Relaxed crystal structures

Mg2Mn (P4/nmm), relaxed in r2SCAN:
{"group": "P4/nmm", "origin": 2, "cell": {"a": 3.222, "c": 11.356}, "sites": [["Mn", "2c", 0.25, 0.25, 0.0568], ["Mg", "2c", 0.25, 0.25, 0.7831], ["Mg", "2c", 0.25, 0.25, 0.4055]]}

W2Mn (P4/nmm), relaxed in r2SCAN:
{"group": "P4/nmm", "origin": 2, "cell": {"a": 3.161, "c": 9.026}, "sites": [["Mn", "2c", 0.25, 0.25, 0.0834], ["W", "2c", 0.25, 0.25, 0.7627], ["W", "2c", 0.25, 0.25, 0.4116]]}

MnCu2 (Pmma), relaxed in r2SCAN:
{"group": "Pmma", "cell": {"a": 4.289, "b": 15.799, "c": 4.403}, "sites": [["Cu", "2e", 0.25, 0, 0.2769], ["Mn", "4k", 0.25, 0.0863, 0.772], ["Mn", "4k", 0.25, 0.1757, 0.2778], ["Cu", "4k", 0.25, 0.2626, 0.8028], ["Cu", "4k", 0.25, 0.3414, 0.3184], ["Cu", "4k", 0.25, 0.4211, 0.8272], ["Cu", "2f", 0.25, 0.5, 0.3302]]}

MnCu2 (Pmma), relaxed in r2SCAN:
{"group": "Pmma", "cell": {"a": 4.295, "b": 31.578, "c": 4.393}, "sites": [["Cu", "2e", 0.25, 0, 0.2602], ["Mn", "4k", 0.25, 0.0433, 0.7584], ["Mn", "4k", 0.25, 0.0876, 0.2606], ["Cu", "4k", 0.25, 0.1309, 0.7669], ["Mn", "4k", 0.25, 0.1741, 0.2666], ["Mn", "4k", 0.25, 0.2189, 0.775], ["Cu", "4k", 0.25, 0.2625, 0.3008], ["Cu", "4k", 0.25, 0.3021, 0.8171], ["Cu", "4k", 0.25, 0.342, 0.327], ["Cu", "4k", 0.25, 0.3815, 0.8321], ["Cu", "4k", 0.25, 0.421, 0.3341], ["Cu", "4k", 0.25, 0.4605, 0.8351], ["Cu", "2f", 0.25, 0.5, 0.3353]]}

MnCu2 (Pbcm), relaxed in r2SCAN:
{"group": "Pbcm", "cell": {"a": 23.686, "b": 4.397, "c": 4.292}, "sites": [["Mn", "4d", 0.0295, 0.0139, 0.25], ["Cu", "4d", 0.0872, 0.5197, 0.25], ["Mn", "4d", 0.1447, 0.018, 0.25], ["Mn", "4d", 0.2044, 0.5259, 0.25], ["Cu", "4d", 0.2625, 0.0518, 0.25], ["Cu", "4d", 0.3151, 0.568, 0.25], ["Cu", "4d", 0.3683, 0.0779, 0.25], ["Cu", "4d", 0.421, 0.5826, 0.25], ["Cu", "4d", 0.4737, 0.0842, 0.25]]}
